Relaxed structures from a DFT study of an O vacancy near the interface of amorphous HfO2 on amorphous In3GaZn2O8

They can include metastable forms and reference structures, such as a clean host or a free molecule. Learned potentials proposed many of the starting structures, and made any amorphous part.

A periodic cell (Ga20Hf80In60O319Zn40, charge +1, net moment 1 μB), relaxed in HSE06:
519
Lattice="11 11 0 -11 11 0 0 0 26.6804" pbc="T T T"
O 5.208 14.365 0.031
O 4.304 5.751 0.339
In 1.725 9.227 0.262
O 4.313 16.877 0.332
In 1.689 20.276 0.271
O 5.045 10.965 0.504
O -5.989 11.059 0.567
Ga 0.799 4.087 0.726
O -7.545 8.339 0.731
O 3.476 8.262 0.734
Ga 0.82 15.077 0.757
In -1.398 1.831 0.935
O -0.519 5.396 0.909
O -0.505 16.398 0.932
In -1.373 12.83 0.961
O 0.438 7.743 1.09
Zn 4.997 12.783 1.114
O 0.389 18.794 1.116
Zn -5.996 12.905 1.169
O -3.991 5.394 1.397
Zn 6.889 7.376 1.415
Zn -4.106 7.471 1.445
O -3.989 16.296 1.448
O -3.583 9.674 1.474
O 7.396 9.674 1.469
O -2.129 7.377 1.597
O -2.162 18.357 1.567
In -1.404 9.415 1.797
In -1.417 20.402 1.791
O 0.534 2.62 1.866
O 0.678 10.178 1.896
O 0.584 13.581 1.913
O 0.667 21.219 1.906
O 1.905 5.008 2.033
In 4.85 9.491 1.975
In -6.208 9.553 1.988
In 1.859 11.915 1.955
In -9.174 11.967 1.995
O 1.924 16.063 1.968
In 3.642 6.502 2.12
Zn 5.761 15.094 2.053
In 3.64 17.559 2.129
In -2.163 5.29 2.329
Zn -3.817 11.42 2.294
Zn 7.191 11.419 2.302
Ga 0.713 6.441 2.386
O 3.515 13.111 2.449
In -2.116 16.275 2.368
Ga 0.708 17.457 2.392
O -1.783 11.415 2.498
O 9.206 11.418 2.457
O -7.488 13.137 2.529
O -4.575 13.292 2.537
O 6.397 13.262 2.476
Zn -5.078 15.139 2.488
O -1.908 3.234 2.75
O 5.367 7.593 2.769
O -5.644 7.665 2.773
O -1.838 14.21 2.782
O 3.095 10.376 2.924
O -7.942 10.423 2.969
Zn 2.979 3.811 3.34
O 2.089 7.324 3.285
Zn 3.034 14.819 3.254
O 4.627 16.017 3.343
O 2.087 18.357 3.265
O 4.559 5.018 3.484
O -5.271 10.724 3.575
O 5.744 10.687 3.559
O -0.487 5.871 3.654
In 1.516 9.226 3.701
O -0.533 17.009 3.664
In 1.486 20.239 3.708
In -0.088 3.504 3.911
O -0.753 9.072 3.89
Zn -6.849 11.811 3.928
Zn 4.181 11.82 3.859
Zn 7.643 13.479 3.94
O -0.777 20.137 3.895
Zn -3.239 13.424 3.985
In 0.001 14.314 3.999
O 0.588 1.38 4.142
O -3.131 16.627 4.248
O -3.066 5.644 4.266
O 0.65 12.239 4.302
In -1.088 11.097 4.537
In 9.916 11.173 4.491
In -5.226 6.526 4.619
In 5.759 6.582 4.676
In -1.786 7.381 4.672
O 1.849 14.953 4.743
In -1.781 18.414 4.684
O 1.828 3.783 4.931
O -3.747 8.092 4.858
O 7.258 8.101 4.885
O 7.979 11.7 4.929
O -3.017 11.664 4.959
In -4.415 9.921 5.329
In 6.626 9.95 5.329
O 3.46 12.295 5.527
O -7.635 12.191 5.627
O -1.204 14.661 5.634
O -1.155 3.688 5.667
O 3.805 6.902 5.683
O -9.163 9.176 5.737
O -3.941 14.088 5.703
O 7.088 14.103 5.705
O 3.833 17.833 5.653
O 1.832 9.294 5.752
Ga -2.895 4.656 5.873
Ga -2.913 15.65 5.851
In 1.425 1.636 6.02
In 2.596 16.205 6.21
In 2.613 5.264 6.256
O -4.673 5.511 6.35
O -6.304 9.665 6.347
O 4.739 9.7 6.345
In 1.518 12.071 6.253
O -4.702 16.506 6.363
Ga -7.662 8.384 6.497
Ga 3.341 8.473 6.528
O -0.371 10.996 6.534
O 10.751 11.173 6.46
O -1.104 7.888 6.551
O -1.113 18.984 6.555
Ga 4.261 11.399 6.938
Zn -5.495 14.582 6.887
Zn 5.519 14.589 6.889
Zn 0.316 20.255 6.917
Zn 0.302 9.142 6.986
Ga -6.843 11.306 7.045
In -3.419 12.404 6.967
In 7.649 12.43 6.954
O -3.6 10.34 7.207
O 7.473 10.366 7.196
O -5.501 12.532 7.377
O 5.583 12.564 7.399
O -2.172 16.328 7.427
O 3.822 4.225 7.511
O -2.19 5.302 7.479
O 1.028 5.513 7.504
O 3.84 15.242 7.506
O 1.018 16.47 7.47
In -0.433 4.005 7.698
In -0.436 14.944 7.653
O 0.954 2.267 7.941
O 2.732 11.265 7.925
O 0.835 13.214 7.912
Ga -1.824 18.056 7.929
Ga -1.863 7.042 7.955
O -1.875 2.314 8.062
O -1.946 13.289 8.069
Zn -4.646 6.047 8.171
Zn -4.599 17.057 8.172
O 2.818 8.097 8.257
O 2.839 19.079 8.253
In 10.367 11.597 8.538
In -0.704 11.562 8.567
O -3.474 7.545 8.746
O -3.437 18.555 8.741
O -4.659 15.07 8.803
O 6.344 15.072 8.818
O 0.552 20.811 8.811
O 0.472 9.746 8.87
Zn 1.489 17.686 8.947
Zn 1.476 6.725 9.005
In -3.987 9.655 9.089
In 7.066 9.667 9.079
O -0.596 7.012 9.299
Zn 2.135 12.911 9.348
O -0.557 18.023 9.274
Zn -5.609 12.31 9.402
Zn 5.455 12.329 9.421
Zn 2.072 2.082 9.491
In 4.331 4.479 9.547
In 2.612 9.773 9.536
In -8.375 9.672 9.619
O -6.063 10.376 9.562
O 5.053 10.396 9.562
In 4.305 15.452 9.553
O -1.972 10.025 9.733
O 9.097 10.045 9.699
O -3.742 12.209 9.709
O 7.332 12.243 9.707
In -2.979 14.339 9.741
In -2.964 3.354 9.752
O -0.945 4.227 9.809
O -5.728 6.4 9.846
O 5.284 6.419 9.824
O -0.972 15.227 9.773
O 3.993 13.438 9.884
O -7.018 13.472 9.906
O 2.655 16.653 10.247
Ga -0.473 19.809 10.232
O 2.67 5.639 10.261
Ga -0.504 8.796 10.267
O -0.533 1.225 10.498
O -0.59 12.183 10.518
O -8.673 11.45 10.636
O 1.327 8.021 10.721
O 2.309 11.434 10.743
O 1.344 19.075 10.687
Ga -1.197 5.901 10.792
Ga -1.195 16.898 10.761
In -3.989 7.043 10.987
In 7.02 7.058 10.984
In 3.787 7.175 11.135
O -4.386 9.064 11.128
O 1.65 2.957 11.242
O -2.981 5.255 11.169
O 6.682 9.079 11.152
In -2.493 11.566 11.243
In 8.572 11.574 11.235
O 1.645 13.949 11.169
O -2.984 16.268 11.158
In 3.797 18.135 11.182
O -1.847 7.657 11.336
O -1.813 18.664 11.303
O 3.598 9.144 11.512
Ga 5.188 10.13 11.521
In -0.4 3.035 11.63
O -7.427 9.116 11.581
Ga -5.846 10.117 11.565
In -0.396 14.017 11.569
O -2.5 13.693 11.747
O -2.486 2.694 11.768
Zn -10.202 11.392 11.833
Zn 0.751 11.378 11.849
In 3.562 12.903 11.915
In -7.395 12.932 11.953
O 4.05 4.065 12.131
In 2.044 4.791 12.136
O -0.199 9.676 12.086
O 4.047 15.064 12.096
In 2.027 15.762 12.098
O -0.177 20.697 12.065
O -0.117 5.227 12.175
O -5.567 11.874 12.216
O 5.434 11.884 12.21
O -0.126 16.22 12.15
O 5.42 6.752 12.539
O -5.567 6.732 12.562
In 1.321 8.313 12.793
In 1.323 19.319 12.781
Zn -2.961 4.201 12.911
Zn -2.952 15.206 12.892
O -2.947 10.685 13.019
O 8.093 10.707 13.015
O -0.171 1.5 13.149
In -1.872 8.792 13.097
O 2.606 17.588 13.139
In -1.87 19.796 13.062
O 2.618 6.599 13.168
O -0.174 12.518 13.154
Ga 4.989 5.108 13.281
Ga 4.977 16.075 13.278
O -8.403 11.97 13.514
O 2.624 12.006 13.56
O -5.786 9.85 13.667
O 5.218 9.864 13.664
O -4.602 15.09 13.797
O 6.39 15.072 13.806
O -0.298 18.483 13.837
O -0.298 7.48 13.862
O 1.236 14.929 13.942
O 1.228 3.921 13.958
Zn -5.12 8.04 14.001
Zn 5.886 8.059 13.978
O -3.26 7.744 14.112
O -3.256 18.741 14.082
Hf -4.625 11.408 14.225
Hf 6.368 11.426 14.207
Zn -7.62 10.358 14.333
Zn 3.386 10.371 14.333
O -1.8 4.58 14.417
Hf -0.029 5.572 14.386
O -1.799 15.583 14.404
Hf -0.031 16.571 14.36
O -8.758 8.759 14.641
O 2.243 8.77 14.647
Hf 1.189 2.011 14.691
Zn -1.201 11.743 14.707
Zn 9.79 11.714 14.688
Hf 1.2 13.031 14.684
O 4.33 5.31 15.012
O 4.318 16.299 15.006
O -5.788 12.92 15.086
O 5.209 12.923 15.099
Hf 3.132 17.998 15.349
Hf 3.143 7.006 15.353
O -10.498 10.945 15.386
O 0.502 10.957 15.389
O -2.912 11.445 15.392
O 8.078 11.455 15.385
Zn -2.71 6.719 15.588
Zn -2.708 17.73 15.569
O -0.549 2.431 15.656
O -6.107 7.978 15.682
O 4.903 7.987 15.666
O -0.547 13.447 15.664
O 1.489 5.92 15.82
Hf -5.167 14.897 15.772
Hf 5.82 14.896 15.783
O 1.483 16.909 15.804
O -5.128 10.765 16.186
O 5.874 10.774 16.187
O -8.53 13.373 16.222
O 2.465 13.377 16.234
O -0.992 16.952 16.238
O -0.993 5.947 16.255
O -7.873 10.717 16.282
O 3.126 10.719 16.288
Hf -1.741 3.853 16.44
O -4.054 5.454 16.39
O -3.509 13.804 16.383
O 7.483 13.807 16.387
Hf -1.741 14.87 16.433
O -4.033 16.447 16.38
Hf -9.621 9.733 16.683
Hf 1.376 9.748 16.682
Hf -6.651 12.213 16.847
Hf 4.347 12.211 16.854
O -3.359 7.941 17.073
O 7.645 7.941 17.064
Hf -5.188 8.936 17.213
Hf 5.817 8.941 17.203
O 2.472 18.825 17.244
O 2.493 7.839 17.263
Hf -3.207 11.921 17.323
Hf 7.784 11.918 17.315
O -6.327 14.389 17.334
O 4.663 14.39 17.348
O -0.201 8.296 17.381
O -0.202 19.291 17.382
O 0.143 4.115 17.593
Hf 0.649 6.423 17.646
O 0.143 15.123 17.595
Hf 0.649 17.416 17.634
O -1.524 10.694 17.675
O 9.47 10.692 17.667
Hf 2.022 3.32 17.905
Hf 2.021 14.32 17.913
O -1.746 2.091 18.227
O -2.363 4.661 18.215
O -1.751 13.088 18.249
O -2.357 15.666 18.214
Hf -1.955 8.817 18.347
O -5.05 12.274 18.326
O 5.947 12.277 18.333
Hf -3.912 17.028 18.348
Hf -1.954 19.815 18.346
Hf -3.918 6.023 18.356
O -5.686 7.397 18.447
O 5.311 7.397 18.426
O -6.501 9.901 18.535
O 4.499 9.904 18.526
O -3.776 10.031 18.526
O 7.223 10.028 18.524
O -9.705 10.678 18.471
O 1.292 10.685 18.477
O 2.185 5.188 18.707
O -7.63 12.893 18.674
O 3.364 12.893 18.688
O 2.187 16.19 18.71
O 0.907 2.141 19.119
O 0.899 13.148 19.129
Hf -0.509 0.576 19.222
Hf -0.51 11.579 19.235
O -5.018 15.816 19.322
O 5.98 15.808 19.329
Hf -0.946 3.688 19.433
Hf -7.354 8.157 19.436
Hf 3.623 8.155 19.388
Hf -5.753 14.003 19.446
Hf -0.941 14.69 19.435
O -0.31 5.887 19.502
O -2.649 7.197 19.499
Hf 5.237 13.998 19.461
O -0.303 16.894 19.505
O -2.648 18.196 19.5
O 1.509 7.731 19.746
O 1.533 18.739 19.767
O -0.98 9.5 20.004
Hf -5.101 10.711 20.035
Hf 5.896 10.703 20.033
O -0.975 20.498 19.996
Hf -8.5 11.691 20.09
Hf 2.503 11.686 20.102
O -4.176 13.449 20.519
O 6.828 13.453 20.518
Hf 1.532 5.791 20.632
Hf 1.538 16.795 20.637
O -1.162 1.951 20.687
O -2.281 4.512 20.734
O 3.628 6.574 20.657
O 2.721 9.721 20.741
O -6.485 12.042 20.729
O 4.52 12.044 20.738
O -1.163 12.956 20.71
O -2.281 15.508 20.731
O 3.638 17.557 20.68
O -8.279 9.737 20.763
O -5.934 9.042 20.92
O 5.074 9.031 20.905
O 0.489 4.002 21.028
O -10.362 11.199 20.998
O 0.644 11.2 21.007
O 0.491 15.007 21.035
Hf -1.697 6.356 21.138
O -6.704 14.694 21.143
Hf -1.694 17.348 21.142
Hf 0.713 9.085 21.191
O 4.314 14.697 21.186
Hf 0.712 20.089 21.196
O 7.321 10.64 21.385
O -3.676 10.653 21.386
O -8.699 12.934 21.719
O 2.307 12.938 21.729
O 0.109 6.991 21.878
O 0.112 17.989 21.884
Hf -3.507 14.494 22.004
Hf 7.474 14.514 21.996
Hf 0.317 2.155 22.072
O -2.952 7.63 22.094
Hf 0.325 13.165 22.083
O -2.96 18.601 22.104
Hf 4.394 5.493 22.221
Hf 4.379 16.498 22.273
O -4.6 5.237 22.39
O -4.592 16.207 22.395
O 2.258 5.641 22.53
O 2.249 16.633 22.547
Hf 3.908 9.125 22.593
Hf -7.104 9.173 22.617
Hf -2.773 9.542 22.66
Hf 8.21 9.515 22.657
Hf -6.847 13.159 22.656
Hf 4.155 13.153 22.676
O 1.969 8.558 22.816
O -0.76 9.42 22.801
O 1.964 19.571 22.832
O -0.774 20.401 22.793
O -2.159 5.383 23.078
O 4.189 11.022 23.121
O -6.793 11.065 23.143
O -2.149 16.359 23.08
O -2.098 2.626 23.248
O -6.203 7.41 23.286
O 4.812 7.36 23.275
O -4.806 13.366 23.266
O 6.194 13.367 23.261
O -2.11 13.623 23.292
O 4.038 4.055 23.628
O 0.595 0.686 23.722
O 0.611 11.692 23.73
O 4.05 15.046 23.689
O 0.426 3.26 23.805
Hf -3.75 6.618 23.785
Hf 1.349 6.868 23.818
O 0.419 14.259 23.825
Hf -3.748 17.584 23.807
Hf 1.341 17.875 23.825
O 8.616 10.908 24.227
O -3.703 8.668 24.257
O 7.273 8.65 24.261
O -2.378 10.923 24.257
Hf -1.282 4.21 24.522
Hf 7.555 12.686 24.642
O 3.227 12.818 24.59
O -7.794 12.858 24.578
Hf -1.293 15.225 24.562
Hf -0.477 10.267 24.693
Hf -3.467 12.711 24.682
Hf -0.492 21.252 24.684
O 3.737 9.174 24.847
O -0.084 5.923 24.896
O -7.278 9.247 24.862
O 6.124 11.211 24.932
O -0.069 16.921 24.918
O -5.265 5.833 24.997
O 5.75 5.788 25.022
O 2.802 6.3 25.042
O -4.868 11.206 24.968
O 2.814 17.322 25.04
O 0.588 8.514 25.237
O 0.58 19.519 25.244
Hf 1.157 1.905 25.265
Hf 4.113 11.088 25.254
Hf -6.879 11.156 25.298
Hf 1.173 12.921 25.266
O -2.994 3.513 25.439
O -2.606 6.271 25.489
O -2.972 14.51 25.499
O -2.587 17.245 25.481
Hf 3.839 4.32 25.596
Hf -6.519 7.449 25.6
Hf 4.483 7.372 25.604
Hf 3.845 15.41 25.651
Hf -3.69 9.907 26.07
Hf 7.275 9.896 26.074
O -0.17 0.576 26.187
O -0.441 3.129 26.176
Zn -4.132 4.823 26.25
O -1.69 9.16 26.226
O -0.147 11.59 26.199
O -0.411 14.135 26.215
O -1.719 20.159 26.215
O 2.132 3.539 26.27
O 2.156 14.544 26.271
Zn -4.263 15.665 26.329
Hf -0.969 7.126 26.353
O -5.762 14.172 26.429
Hf -0.985 18.122 26.366
O -4.952 8.335 26.538
O -8.643 11.338 26.528
O 2.379 11.277 26.517
O 6.045 8.284 26.551
O -3.043 11.965 26.64
O 7.941 11.969 26.597
